Relaxed structures from a DFT study of one triplet O2 molecule in amorphous SiO2 of low density

They can include metastable forms, forms that only their symmetry keeps from distorting, and reference structures, such as a clean host or a free molecule. Many lattices were held, and may come from another functional. Learned potentials proposed many of the starting structures, and made any amorphous part.

A cell of the film with one added O2 (74 O and 36 Si atoms, net moment 2 μB), relaxed in r2SCAN+rVV10:
110
Lattice="12.6219 -0.3229 -0.1743 -0.3247 11.9577 0.0603 -0.176 0.0617 12.094" pbc="T T T"
O 9.451 7.752 -0.012
O 12.211 2.875 0.066
Si 10.417 6.435 0.159
O 2.923 3.052 0.412
O 9.646 5.138 0.743
Si 9.003 9.177 0.65
O 4.265 0.302 0.773
O 8.849 0.609 1.03
O 4.87 4.716 1.025
O 12.387 3.522 1.09
O 11.66 6.873 1.077
Si 8.231 4.51 1.151
O 0.01 10.103 1.234
Si 1.383 10.944 1.176
Si 5.989 9.136 1.333
O 7.596 9.039 1.446
Si 3.591 3.891 1.614
O 10.066 9.618 1.769
O 2.699 10.211 1.84
O 8.414 3.06 1.858
O 1.451 0.317 2.042
O 7.614 5.627 2.148
O 5.293 7.871 2.064
O 5.394 10.467 2.067
Si 3.967 11.229 2.107
O 2.53 4.949 2.171
Si 8.946 1.591 2.317
Si 11.558 9.722 2.302
Si 12.325 7.022 2.531
O 1.313 7.196 2.632
O 4.039 2.878 2.793
O 10.469 1.724 2.86
O 11.951 8.443 3.182
Si 2.264 6.064 3.295
O 11.708 11.006 3.257
O 4.066 -0.009 3.468
Si 0.764 0.248 3.52
O 11.69 5.932 3.519
O 8.106 0.967 3.558
O 6.139 4.126 3.589
Si 5.038 7.522 3.634
Si 7.113 5.388 3.651
O 3.662 6.69 3.801
O 0.299 1.694 4.014
Si 5.055 3.062 4.033
Si 11.459 1.999 4.109
O 6.297 6.665 4.197
O 11.753 3.554 4.297
O 5.778 1.676 4.402
O 1.418 5.366 4.5
O 4.985 8.875 4.489
O 8.393 4.995 4.558
O 1.447 11.514 4.645
Si -0.195 5.295 4.745
Si 7.044 0.737 4.751
O 6.273 11.146 4.932
Si 2.993 11.861 4.98
O 4.28 3.574 5.358
O 10.819 1.461 5.518
Si 5.235 10.058 5.548
O 3.288 1.242 5.821
O 3.787 10.74 5.831
Si 8.429 4.589 6.116
O 12.125 5.436 6.08
O 7.543 1.211 6.235
O 9.671 3.637 6.477
O 7.091 3.766 6.512
Si 3.925 2.535 6.556
Si 10.647 2.384 6.841
O 8.458 5.988 6.913
O 5.813 9.456 6.916
Si 6.873 2.326 7.234
O 12.073 3.05 7.251
O 5.272 2.117 7.382
O 2.874 3.248 7.538
Si 12.3 4.648 7.476
O 10.062 1.596 8.129
O 1.177 5.209 8.174
Si 7.788 6.445 8.304
O 7.516 8.041 8.344
Si 6.117 8.874 8.377
O 11.183 5.201 8.482
O 6.358 5.7 8.498
Si 2.541 4.46 8.556
O 3.737 5.54 8.588
O 7.61 2.287 8.678
O 4.945 7.862 8.887
Si 5.018 6.274 9.211
Si 9.094 2.112 9.339
O 6.223 10.099 9.418
O 8.79 5.972 9.464
Si 10.13 5.097 9.688
O 9.673 3.537 9.904
O 2.344 3.839 10.033
O 9.037 1.012 10.527
O 3.195 1.411 10.546
O 4.069 11.082 10.596
O 5.181 6.02 10.812
Si 5.58 10.559 10.821
O 4.832 3.43 10.892
O 10.862 5.881 10.896
Si 3.276 2.947 10.986
Si 3.413 0.07 11.397
O 6.505 11.75 11.441
Si 8.42 0.019 11.657
Si 5.476 4.692 11.699
O 8.746 10.472 11.673
O 1.624 11.371 11.749
O 5.485 9.293 11.842
O 7.054 4.45 11.968

A cell of the film with one added O2 (74 O and 36 Si atoms, net moment 2 μB), relaxed in r2SCAN+rVV10:
110
Lattice="12.6219 -0.3229 -0.1743 -0.3247 11.9577 0.0603 -0.176 0.0617 12.094" pbc="T T T"
O 9.453 7.734 -0.029
Si 10.418 6.416 0.142
O 11.936 2.729 0.185
O 2.921 3.034 0.396
Si 9.003 9.158 0.634
O 9.645 5.119 0.726
O 4.263 0.283 0.76
O 8.848 0.589 1.018
O 12.42 3.491 1.013
O 4.872 4.693 1.008
Si 8.232 4.489 1.135
O 11.662 6.852 1.06
O 0.014 10.074 1.227
Si 1.385 10.919 1.165
Si 5.99 9.118 1.319
O 7.597 9.017 1.431
Si 3.592 3.872 1.598
O 8.418 3.042 1.843
O 10.067 9.6 1.752
O 2.703 10.189 1.828
O 1.45 0.293 2.03
O 5.291 7.854 2.05
O 7.613 5.607 2.131
O 5.398 10.45 2.052
Si 3.97 11.21 2.094
O 2.535 4.931 2.158
Si 8.948 1.572 2.304
Si 11.557 9.697 2.291
Si 12.323 6.998 2.516
O 1.312 7.177 2.618
O 10.47 1.703 2.849
O 4.039 2.857 2.775
O 11.943 8.415 3.171
O 11.709 10.979 3.248
Si 2.265 6.046 3.282
O 4.068 -0.029 3.455
Si 0.764 0.222 3.509
O 8.106 0.951 3.545
O 11.69 5.903 3.498
O 6.137 4.109 3.574
Si 7.112 5.369 3.634
Si 5.038 7.506 3.62
O 3.661 6.676 3.79
O 0.299 1.667 4.005
Si 5.054 3.042 4.017
Si 11.46 1.974 4.099
O 6.297 6.647 4.18
O 11.757 3.528 4.287
O 5.779 1.658 4.389
O 8.391 4.977 4.542
O 1.419 5.345 4.485
O 4.988 8.859 4.474
O 1.449 11.489 4.632
Si 7.045 0.72 4.738
Si -0.193 5.272 4.729
O 6.275 11.129 4.92
Si 2.995 11.841 4.967
O 4.277 3.556 5.341
O 10.818 1.439 5.507
Si 5.238 10.04 5.535
O 3.287 1.223 5.806
O 3.791 10.723 5.82
Si 8.428 4.571 6.1
O 12.124 5.416 6.062
O 7.542 1.194 6.222
Si 3.923 2.517 6.54
O 9.669 3.617 6.461
O 7.089 3.75 6.497
Si 10.644 2.364 6.828
O 8.458 5.97 6.898
O 5.815 9.435 6.902
Si 6.871 2.31 7.219
O 12.07 3.031 7.237
O 5.27 2.101 7.367
O 2.871 3.229 7.521
Si 12.298 4.63 7.46
O 10.057 1.577 8.115
O 1.175 5.19 8.159
Si 7.787 6.426 8.289
O 7.516 8.022 8.331
Si 6.117 8.855 8.364
Si 2.539 4.441 8.54
O 11.181 5.184 8.464
O 6.358 5.681 8.481
O 3.736 5.52 8.571
O 7.606 2.272 8.664
O 4.945 7.842 8.872
Si 5.017 6.253 9.195
Si 9.09 2.094 9.325
O 8.788 5.953 9.449
O 6.221 10.081 9.404
Si 10.129 5.079 9.671
O 9.672 3.519 9.888
O 2.344 3.82 10.016
O 9.034 0.996 10.515
O 3.189 1.389 10.534
O 4.068 11.064 10.582
O 5.181 5.996 10.795
Si 5.58 10.541 10.807
O 4.832 3.407 10.876
O 10.863 5.862 10.879
Si 3.274 2.927 10.97
Si 3.411 0.049 11.384
O 6.504 11.732 11.428
Si 8.419 0.001 11.644
Si 5.477 4.669 11.682
O 8.745 10.454 11.659
O 1.623 11.346 11.738
O 5.485 9.275 11.828
O 7.054 4.427 11.951

A cell of the film with one added O2 (74 O and 36 Si atoms, net moment 2 μB), relaxed in r2SCAN+rVV10:
110
Lattice="12.6219 -0.3229 -0.1743 -0.3247 11.9577 0.0603 -0.176 0.0617 12.094" pbc="T T T"
O 9.447 7.749 -0.018
Si 10.409 6.429 0.149
O 2.908 3.051 0.401
Si 8.996 9.172 0.644
O 9.636 5.13 0.729
O 4.257 0.294 0.77
O 8.841 0.607 1.025
O 4.844 4.727 1.015
Si 8.223 4.505 1.147
O 11.657 6.858 1.067
O 0.01 10.082 1.237
Si 1.382 10.926 1.176
Si 5.983 9.132 1.328
O 7.59 9.031 1.44
Si 3.576 3.887 1.606
O 10.061 9.615 1.76
O 2.701 10.197 1.837
O 8.409 3.058 1.858
O 1.446 0.298 2.043
O 7.612 5.629 2.143
O 5.282 7.869 2.058
O 5.393 10.465 2.062
Si 3.964 11.222 2.105
O 2.506 4.925 2.184
Si 8.944 1.589 2.313
Si 11.551 9.708 2.3
Si 12.315 7.008 2.524
O 1.304 7.189 2.629
O 4.042 2.868 2.773
O 10.468 1.723 2.853
O 11.931 8.424 3.179
Si 2.254 6.056 3.297
O 11.704 10.988 3.26
O 4.062 -0.016 3.466
Si 0.76 0.23 3.521
O 11.682 5.912 3.506
O 8.107 0.963 3.557
O 6.133 4.126 3.576
Si 7.106 5.388 3.643
Si 5.03 7.52 3.627
O 3.656 6.684 3.79
O 0.294 1.675 4.015
Si 5.052 3.057 4.017
Si 11.457 1.987 4.106
O 6.29 6.665 4.19
O 11.762 3.54 4.295
O 5.777 1.673 4.392
O 1.412 5.373 4.511
O 4.974 8.873 4.484
O 8.385 4.995 4.552
O 1.445 11.499 4.647
Si 7.04 0.733 4.745
Si -0.201 5.288 4.744
O 6.27 11.141 4.925
Si 2.99 11.856 4.978
O 4.272 3.572 5.339
O 10.811 1.453 5.513
Si 5.232 10.054 5.544
O 3.279 1.242 5.812
O 3.788 10.742 5.834
Si 8.421 4.585 6.109
O 12.105 5.432 6.075
O 7.532 1.206 6.231
Si 3.915 2.539 6.542
O 9.661 3.63 6.465
O 7.081 3.763 6.501
Si 10.636 2.377 6.835
O 8.45 5.982 6.91
O 5.812 9.449 6.909
Si 6.861 2.325 7.226
O 12.06 3.046 7.248
O 5.26 2.12 7.372
O 2.865 3.26 7.518
Si 12.283 4.645 7.472
O 10.047 1.591 8.122
O 1.159 5.209 8.171
Si 7.772 6.436 8.298
O 7.506 8.034 8.344
Si 6.11 8.871 8.373
Si 2.525 4.46 8.548
O 11.161 5.197 8.473
O 6.338 5.697 8.478
O 3.715 5.546 8.593
O 7.597 2.288 8.671
O 4.933 7.863 8.882
Si 5.005 6.274 9.204
Si 9.08 2.107 9.333
O 6.215 10.096 9.414
O 8.765 5.955 9.462
Si 10.114 5.09 9.682
O 9.665 3.528 9.902
O 2.328 3.824 10.018
O 9.022 1.006 10.52
O 3.189 1.404 10.544
O 4.058 11.074 10.592
O 5.187 6.021 10.802
Si 5.571 10.554 10.817
O 4.817 3.434 10.885
O 10.85 5.882 10.882
Si 3.263 2.943 10.977
Si 3.404 0.063 11.394
O 6.494 11.744 11.44
O 1.999 8.19 11.506
Si 8.409 0.015 11.653
Si 5.461 4.694 11.695
O 8.736 10.468 11.669
O 1.617 11.361 11.75
O 2.397 7.072 11.808
O 5.475 9.287 11.838
O 7.036 4.44 11.973

A cell of the film with one added O2 (74 O and 36 Si atoms, net moment 2 μB), relaxed in r2SCAN+rVV10:
110
Lattice="12.6219 -0.3229 -0.1743 -0.3247 11.9577 0.0603 -0.176 0.0617 12.094" pbc="T T T"
O 9.443 7.746 -0.009
Si 10.413 6.431 0.155
O 2.917 3.048 0.41
Si 9.002 9.175 0.646
O 9.643 5.132 0.738
O 4.26 0.297 0.775
O 8.845 0.607 1.029
O 4.857 4.718 1.022
O 11.656 6.867 1.075
Si 8.227 4.508 1.15
Si 1.389 10.927 1.186
Si 5.992 9.138 1.334
O 0.021 10.08 1.253
O 7.599 9.039 1.449
Si 3.58 3.891 1.612
O 10.07 9.623 1.757
O 2.709 10.2 1.845
O 8.409 3.059 1.859
O 1.453 0.301 2.048
O 7.614 5.628 2.147
O 5.292 7.874 2.063
O 5.402 10.471 2.067
Si 3.972 11.226 2.11
O 2.513 4.944 2.17
Si 8.946 1.591 2.316
Si 11.555 9.711 2.308
Si 12.316 7.014 2.531
O 1.306 7.198 2.635
O 4.033 2.88 2.791
O 10.47 1.726 2.857
O 11.927 8.427 3.19
Si 2.259 6.064 3.294
O 11.708 10.993 3.265
O 4.066 -0.013 3.47
Si 0.763 0.235 3.525
O 11.688 5.915 3.512
O 8.108 0.965 3.559
O 6.132 4.131 3.585
Si 7.109 5.39 3.648
Si 5.035 7.523 3.631
O 3.661 6.688 3.793
O 0.297 1.68 4.018
Si 5.052 3.063 4.03
Si 11.459 1.99 4.109
O 6.295 6.668 4.195
O 11.763 3.543 4.3
O 5.779 1.679 4.396
O 1.419 5.368 4.504
O 4.979 8.876 4.488
O 8.387 4.995 4.557
Si 7.042 0.737 4.749
Si -0.193 5.289 4.745
O 1.448 11.503 4.65
O 6.271 11.146 4.931
Si 2.994 11.857 4.982
O 4.278 3.574 5.356
O 10.814 1.456 5.517
Si 5.235 10.057 5.548
O 3.285 1.242 5.818
O 3.789 10.741 5.837
Si 8.424 4.588 6.114
O 12.12 5.433 6.078
O 7.538 1.21 6.234
O 9.665 3.633 6.472
O 7.085 3.766 6.51
Si 3.921 2.535 6.553
Si 10.64 2.38 6.839
O 8.454 5.985 6.913
O 5.816 9.451 6.913
Si 6.867 2.326 7.232
O 12.065 3.047 7.251
O 5.267 2.116 7.381
O 2.868 3.247 7.532
Si 12.293 4.646 7.475
O 10.053 1.592 8.126
O 1.17 5.204 8.175
Si 7.782 6.441 8.304
O 7.513 8.038 8.346
Si 6.115 8.872 8.376
O 11.175 5.203 8.477
O 6.351 5.698 8.493
Si 2.535 4.457 8.554
O 3.729 5.539 8.585
O 7.604 2.289 8.677
O 4.941 7.86 8.885
Si 5.011 6.272 9.208
Si 9.088 2.11 9.337
O 12.032 9.623 9.322
O 6.218 10.098 9.416
O 8.78 5.965 9.465
Si 10.125 5.095 9.685
O 9.673 3.533 9.902
O 2.343 3.832 10.029
O 11.53 9.097 10.306
O 9.031 1.011 10.526
O 3.186 1.403 10.55
O 4.064 11.077 10.597
O 5.174 6.015 10.808
Si 5.577 10.558 10.82
O 4.828 3.424 10.894
O 10.857 5.881 10.891
Si 3.271 2.941 10.986
Si 3.407 0.062 11.4
O 6.5 11.751 11.439
Si 8.415 0.018 11.656
Si 5.468 4.689 11.699
O 8.739 10.47 11.668
O 5.487 9.293 11.843
O 1.622 11.354 11.756
O 7.045 4.448 11.97

A cell of the film with one added O2 (74 O and 36 Si atoms, net moment 2 μB), relaxed in r2SCAN+rVV10:
110
Lattice="12.6219 -0.3229 -0.1743 -0.3247 11.9577 0.0603 -0.176 0.0617 12.094" pbc="T T T"
O 9.449 7.748 -0.002
Si 10.424 6.436 0.164
O 2.934 3.054 0.412
O 9.658 5.133 0.745
Si 9.013 9.179 0.653
O 4.276 0.306 0.775
O 8.863 0.612 1.031
O 4.872 4.727 1.025
O 11.667 6.875 1.081
Si 8.24 4.513 1.154
O 0.029 10.098 1.24
Si 1.4 10.942 1.179
Si 6.002 9.145 1.337
O 7.609 9.048 1.455
Si 3.596 3.897 1.615
O 10.082 9.624 1.763
O 2.717 10.211 1.842
O 8.418 3.062 1.861
O 1.466 0.315 2.045
O 5.304 7.88 2.065
O 5.41 10.476 2.07
Si 3.981 11.234 2.11
O 2.527 4.946 2.174
O 7.629 5.634 2.151
Si 8.959 1.596 2.318
Si 11.571 9.723 2.303
Si 12.333 7.026 2.535
O 1.322 7.202 2.634
O 4.05 2.885 2.792
O 10.482 1.737 2.859
O 11.956 8.444 3.187
Si 2.273 6.068 3.297
O 11.72 11.008 3.258
O 4.078 -0.004 3.471
Si 0.776 0.248 3.521
O 11.702 5.934 3.522
O 8.122 0.969 3.561
O 6.147 4.139 3.588
Si 5.049 7.529 3.634
Si 7.124 5.397 3.652
O 3.675 6.692 3.796
O 0.311 1.694 4.015
Si 5.067 3.069 4.032
Si 11.472 2.003 4.11
O 6.31 6.676 4.198
O 11.774 3.556 4.3
O 5.794 1.685 4.399
O 1.431 5.378 4.508
O 4.991 8.882 4.49
O 8.402 5.001 4.56
O 1.458 11.516 4.648
Si 7.056 0.743 4.752
Si -0.181 5.301 4.75
O 6.282 11.153 4.933
Si 3.004 11.866 4.982
O 4.292 3.58 5.358
O 10.831 1.466 5.518
Si 5.245 10.063 5.55
O 3.299 1.249 5.821
O 3.798 10.747 5.836
Si 8.439 4.594 6.118
O 12.132 5.442 6.083
O 7.553 1.216 6.236
O 9.68 3.64 6.477
O 7.1 3.772 6.515
Si 3.936 2.542 6.556
Si 10.657 2.388 6.842
O 8.469 5.992 6.916
O 5.825 9.461 6.917
Si 6.883 2.331 7.235
O 12.081 3.056 7.255
O 5.282 2.122 7.383
O 2.885 3.256 7.536
Si 12.308 4.654 7.48
O 10.072 1.598 8.129
O 1.185 5.213 8.178
Si 7.796 6.449 8.306
O 7.526 8.046 8.345
Si 6.128 8.88 8.378
O 11.191 5.21 8.485
O 6.365 5.707 8.497
Si 2.55 4.465 8.557
O 3.744 5.548 8.588
O 7.62 2.292 8.68
O 4.954 7.87 8.888
Si 5.026 6.281 9.212
O 10.645 8.773 9.245
Si 9.105 2.115 9.34
O 6.236 10.105 9.419
O 8.792 5.972 9.468
Si 10.137 5.103 9.69
O 9.687 3.54 9.905
O 2.357 3.841 10.032
O 11.4 9.087 10.156
O 9.05 1.014 10.527
O 3.207 1.413 10.548
O 4.081 11.086 10.598
O 5.189 6.026 10.812
Si 5.594 10.565 10.823
O 4.844 3.436 10.895
O 10.867 5.891 10.896
Si 3.288 2.95 10.987
Si 3.425 0.073 11.399
O 6.517 11.757 11.442
Si 8.432 0.022 11.658
Si 5.483 4.7 11.702
O 8.754 10.472 11.672
O 5.501 9.3 11.846
O 1.638 11.369 11.752
O 7.06 4.458 11.973

A cell of the film with one added O2 (74 O and 36 Si atoms, net moment 2 μB), relaxed in r2SCAN+rVV10:
110
Lattice="12.0063 -0.0987 -0.417 -0.0958 12.1549 0.129 -0.4126 0.1279 12.502" pbc="T T T"
O 10.194 1.16 -0.234
O 7.916 2.474 -0.093
Si 7.578 4.032 -0.052
O 1.884 4.3 0.009
Si 10.812 10.075 0.088
O 11.821 11.35 0.107
O 8.912 4.893 0.339
O 1.628 6.963 0.279
O 11.699 8.734 0.26
O 7.89 12.004 0.27
O 0.765 1.818 0.481
Si 0.593 3.43 0.488
Si 1.279 8.486 0.698
O 7.236 9.485 0.685
Si 7.129 7.874 0.76
O 6.457 4.268 1.095
O 9.69 10.271 1.239
Si 8.121 10.723 1.245
O 8.515 7.293 1.389
Si 9.115 5.814 1.67
O 5.871 7.481 1.707
O 0.199 3.942 1.952
O 10.666 5.923 2.077
O 1.804 8.645 2.219
Si 6.729 4.422 2.681
O 8.219 5.096 2.835
O 7.693 11.081 2.776
Si -0.018 5.185 2.944
O 1.25 6.179 3.012
Si 5.297 6.983 3.143
O 3.714 7.182 3.23
O 5.594 5.391 3.291
Si 2.144 7.501 3.321
O 6.725 2.955 3.351
O 8.554 1.045 3.999
O 11.754 4.407 3.964
Si 8.331 11.568 4.194
O 6.035 7.816 4.34
O 9.694 10.693 4.385
Si 7.521 2.198 4.535
O 8.66 8.205 4.483
O 11.307 8.548 4.671
O 1.801 8.03 4.81
Si 9.864 9.194 4.997
Si 7.357 7.535 5.228
O 8.312 3.332 5.348
Si 11.405 4.962 5.429
O 7.394 5.92 5.377
O 6.441 1.48 5.504
O 3.01 4.85 5.539
O 9.87 5.41 5.502
O 7.446 11.284 5.547
Si 0.551 7.924 5.833
Si 8.438 4.82 5.928
O 3.747 5.623 6.14
O 0.284 6.365 6.16
Si 6.511 0.062 6.281
O 4.989 11.463 6.291
O 11.626 3.764 6.461
O 9.767 9.288 6.615
O 7.397 8.158 6.744
O 3.28 9.52 7.108
O 2.556 12.071 7.179
O 0.887 8.603 7.265
Si 3.805 11.031 7.28
O 8.23 4.699 7.533
Si 8.814 8.381 7.545
O 6.921 0.389 7.832
O 1.358 2.154 7.805
O 9.519 6.943 7.821
O 10.8 1.63 7.872
Si -0.065 2.882 8.086
Si 2.232 8.799 8.13
Si 1.852 0.677 8.238
Si 8.77 5.752 8.632
O 2.853 7.394 8.66
Si 11.127 0.325 8.797
O 4.417 11.079 8.778
O 0.425 11.978 8.765
O 9.807 11.437 8.905
O 8.667 9.056 8.976
Si 6.955 0.3 9.462
O 2.902 0.845 9.477
O 0.014 3.727 9.452
O 7.628 6.468 9.5
O 1.973 9.697 9.481
O 9.765 4.96 9.592
O 5.072 6.504 9.773
Si 8.883 10.415 9.774
O 7.376 10.968 9.971
Si 4.037 12.035 10.03
Si 11.217 4.546 10.084
Si 3.607 7.069 10.062
O 5.523 0.655 10.171
O 11.446 0.81 10.304
O 8.022 1.248 10.258
Si 6.449 6.279 10.571
O 0.147 5.94 10.763
O 2.794 5.974 10.918
O 3.683 8.426 10.961
Si 2.686 9.705 10.966
O 6.548 4.74 11.081
O 9.607 10.138 11.179
O 3.528 11.067 11.22
O 11.014 3.772 11.49
Si 1.432 5.869 11.755
O 6.536 7.341 11.793
Si 11.287 0.82 11.905
Si 8.217 1.268 11.888
O 1.602 9.598 12.15

A cell of the film with one added O2 (74 O and 36 Si atoms, net moment 2 μB), relaxed in r2SCAN+rVV10:
110
Lattice="12.0063 -0.0987 -0.417 -0.0958 12.1549 0.129 -0.4126 0.1279 12.502" pbc="T T T"
O 10.182 1.199 -0.222
O 7.899 2.508 -0.083
Si 7.567 4.067 -0.041
O 1.868 4.339 0.016
Si 10.802 10.111 0.098
O 11.808 11.388 0.12
O 1.627 7.003 0.292
O 11.692 8.772 0.268
O 7.88 12.038 0.277
O 8.903 4.924 0.351
O 0.754 1.856 0.494
Si 0.581 3.467 0.5
Si 1.273 8.526 0.709
O 7.223 9.52 0.694
Si 7.114 7.909 0.766
O 6.446 4.307 1.107
O 9.678 10.303 1.248
Si 8.11 10.757 1.254
O 8.502 7.327 1.39
Si 9.104 5.85 1.679
O 5.86 7.516 1.718
O 0.191 3.981 1.963
O 10.655 5.962 2.086
O 1.795 8.685 2.231
Si 6.719 4.461 2.693
O 8.209 5.137 2.846
O 7.682 11.119 2.784
Si -0.029 5.225 2.954
O 1.239 6.22 3.024
Si 5.286 7.018 3.155
O 3.703 7.218 3.243
O 5.584 5.426 3.304
Si 2.134 7.542 3.333
O 6.719 2.993 3.362
O 8.546 1.081 4.009
O 11.744 4.445 3.973
Si 8.32 11.604 4.203
O 6.023 7.85 4.353
O 9.682 10.729 4.395
Si 7.516 2.237 4.546
O 8.647 8.242 4.494
O 11.294 8.581 4.683
O 1.79 8.074 4.82
Si 9.852 9.231 5.008
Si 7.346 7.572 5.24
O 8.31 3.371 5.356
Si 11.395 5.001 5.438
O 7.387 5.957 5.392
O 6.436 1.523 5.518
O 9.863 5.456 5.509
O 7.432 11.322 5.554
Si 0.542 7.962 5.843
Si 8.434 4.859 5.938
O 0.282 6.4 6.167
Si 6.5 0.103 6.291
O 4.974 11.511 6.299
O 11.611 3.8 6.468
O 9.755 9.325 6.626
O 7.386 8.197 6.755
O 3.259 9.575 7.113
O 5.172 4.215 7.183
O 2.547 12.13 7.196
O 0.874 8.642 7.276
Si 3.791 11.083 7.29
O 8.238 4.731 7.544
Si 8.802 8.42 7.558
O 6.914 0.425 7.841
O 1.346 2.206 7.838
O 9.507 6.983 7.839
O 10.787 1.673 7.887
Si -0.083 2.929 8.103
O 5.258 3.467 8.149
Si 2.22 8.845 8.137
Si 1.84 0.726 8.26
Si 8.754 5.793 8.646
O 2.848 7.439 8.656
Si 11.114 0.366 8.809
O 4.405 11.125 8.786
O 0.413 12.022 8.775
O 9.794 11.478 8.915
O 8.652 9.097 8.987
Si 6.944 0.342 9.472
O 2.887 0.883 9.502
O -0.018 3.786 9.462
O 7.596 6.508 9.496
O 1.964 9.737 9.493
O 9.732 5.009 9.63
O 5.048 6.524 9.784
Si 8.871 10.457 9.786
O 7.364 11.01 9.984
Si 4.028 12.075 10.044
Si 11.188 4.592 10.107
Si 3.587 7.103 10.064
O 5.513 0.699 10.18
O 11.434 0.849 10.316
O 8.013 1.288 10.268
Si 6.429 6.313 10.579
O 0.114 5.987 10.79
O 2.762 6.01 10.909
O 3.67 8.456 10.969
Si 2.68 9.741 10.977
O 6.541 4.776 11.091
O 9.598 10.177 11.188
O 3.528 11.099 11.231
O 10.997 3.806 11.507
Si 1.412 5.91 11.764
O 6.516 7.378 11.798
Si 11.275 0.858 11.918
Si 8.205 1.305 11.898
O 1.597 9.638 12.161

A cell of the film with one added O2 (74 O and 36 Si atoms, net moment 2 μB), relaxed in r2SCAN+rVV10:
110
Lattice="12.0063 -0.0987 -0.417 -0.0958 12.1549 0.129 -0.4126 0.1279 12.502" pbc="T T T"
O 10.224 1.21 -0.227
O 7.952 2.533 -0.087
Si 7.613 4.091 -0.048
O 1.9 4.361 0.005
Si 10.842 10.132 0.094
O 11.854 11.405 0.115
O 8.947 4.952 0.342
O 1.659 7.023 0.285
O 11.727 8.791 0.27
O 7.916 12.063 0.275
O 0.795 1.875 0.489
Si 0.617 3.486 0.496
Si 1.309 8.546 0.704
O 7.265 9.543 0.687
Si 7.158 7.932 0.761
O 6.492 4.327 1.099
O 9.718 10.33 1.243
Si 8.149 10.78 1.249
O 8.547 7.353 1.386
Si 9.149 5.875 1.671
O 5.903 7.539 1.711
O 0.233 3.998 1.962
O 10.7 5.984 2.078
O 1.838 8.703 2.223
Si 6.765 4.482 2.685
O 8.254 5.16 2.838
O 7.721 11.137 2.78
Si 0.012 5.244 2.95
O 1.282 6.237 3.022
Si 5.329 7.039 3.147
O 3.746 7.237 3.236
O 5.628 5.447 3.293
Si 2.177 7.561 3.326
O 6.769 3.015 3.356
O 8.593 1.099 3.999
O 11.778 4.466 3.97
Si 8.362 11.622 4.198
O 0.462 1.384 4.329
O 6.065 7.87 4.346
O 9.721 10.742 4.387
Si 7.568 2.257 4.538
O 8.69 8.255 4.484
O 11.337 8.6 4.669
O 1.835 8.096 4.813
O 11.789 1.023 4.897
Si 9.894 9.244 4.999
Si 7.389 7.587 5.231
O 8.368 3.391 5.343
Si 11.434 5.026 5.435
O 7.424 5.971 5.38
O 6.489 1.548 5.513
O 9.903 5.485 5.511
O 7.476 11.343 5.552
Si 0.585 7.983 5.834
Si 8.475 4.878 5.931
O 0.325 6.422 6.159
Si 6.545 0.127 6.286
O 5.016 11.54 6.291
O 11.649 3.827 6.467
O 9.801 9.335 6.617
O 7.431 8.209 6.748
O 3.292 9.607 7.099
O 2.588 12.165 7.182
O 0.912 8.666 7.266
Si 3.829 11.113 7.278
O 8.263 4.751 7.535
Si 8.848 8.432 7.551
O 6.953 0.447 7.839
O 1.386 2.237 7.838
O 9.548 6.995 7.838
O 10.823 1.696 7.886
Si -0.047 2.952 8.1
Si 2.258 8.872 8.127
Si 1.881 0.755 8.25
Si 8.784 5.807 8.641
O 2.892 7.47 8.645
Si 11.157 0.387 8.803
O 4.441 11.146 8.776
O 0.456 12.047 8.765
O 9.841 11.495 8.909
O 8.7 9.115 8.979
Si 6.986 0.357 9.469
O 2.93 0.907 9.491
O 0.015 3.806 9.461
O 7.631 6.531 9.488
O 1.997 9.761 9.484
O 9.756 5.014 9.625
O 5.083 6.547 9.788
Si 8.917 10.473 9.778
O 7.41 11.026 9.977
Si 4.066 12.094 10.036
Si 11.215 4.608 10.105
Si 3.62 7.127 10.056
O 5.555 0.71 10.178
O 11.479 0.865 10.311
O 8.053 1.306 10.264
Si 6.467 6.335 10.575
O 0.134 6.008 10.788
O 2.784 6.035 10.892
O 3.7 8.479 10.964
Si 2.71 9.763 10.969
O 6.583 4.797 11.085
O 9.64 10.195 11.183
O 3.56 11.121 11.222
O 11.028 3.822 11.506
Si 1.439 5.932 11.754
O 6.561 7.399 11.794
Si 11.319 0.875 11.912
Si 8.248 1.325 11.894
O 1.627 9.659 12.153
